Relaxed structures: Ba2Ag2ZrSe4S

In Ba2Ag2ZrSe4S, every Zr atom was replaced by Ti, Sn or Hf. Each began in the structure of Ba2Ag2ZrSe4S, and the atoms and the lattice relaxed within its symmetry.

Ba2Ag2ZrSe4S (Cm), relaxed in PBEsol (VASP):
{"group": "Cm", "cell": {"a": 13.238, "b": 4.068, "c": 10.74, "beta": 119.06}, "sites": [["Ag", "2a", 0.1624, 0.5, 0.4313], ["Ag", "2a", 0.338, 0, 0.5689], ["Ba", "2a", 0.1509, 0, 0.7457], ["Ba", "2a", 0.3453, 0.5, 0.2536], ["S", "2a", 0.1064, 0.5, 0.9543], ["Se", "2a", 0.0004, 0.5, 0.5], ["Se", "2a", 0.1588, 0, 0.2748], ["Se", "2a", 0.3427, 0.5, 0.7253], ["Se", "2a", 0.3897, 0, 0.0473], ["Zr", "2a", 0.0054, 0, 0.9988]]}

Ba2Ag2TiSe4S (Cm), held on the lattice of Ba2Ag2ZrSe4S, relaxed in PBEsol (VASP):
{"group": "Cm", "cell": {"a": 13.235, "b": 4.069, "c": 10.738, "beta": 119.05}, "sites": [["Ag", "2a", 0.1589, 0.5, 0.4229], ["Ag", "2a", 0.3378, 0, 0.5742], ["Ba", "2a", 0.1541, 0, 0.7534], ["Ba", "2a", 0.3523, 0.5, 0.2493], ["S", "2a", 0.4004, 0, 0.0422], ["Se", "2a", 0.1049, 0.5, 0.9567], ["Se", "2a", 0.1535, 0, 0.2663], ["Se", "2a", 0.3453, 0.5, 0.734], ["Se", "2a", 0.4998, 0, 0.5012], ["Ti", "2a", 0.4932, 0.5, 0]]}
